Relaxed crystal structures

NiMn2GeO6 (R3), relaxed in r2SCAN+U:
{"group": "R3", "cell": {"a": 5.053, "c": 13.233}, "sites": [["Ni", "3a", 0, 0, 0.288], ["Mn", "3a", 0, 0, 0.7713], ["Ge", "3a", 0, 0, -0.0101], ["Mn", "3a", 0, 0, 0.4934], ["O", "9b", 0.0604, 0.3454, 0.0606], ["O", "9b", 0.653, 0.9493, 0.5639]]}
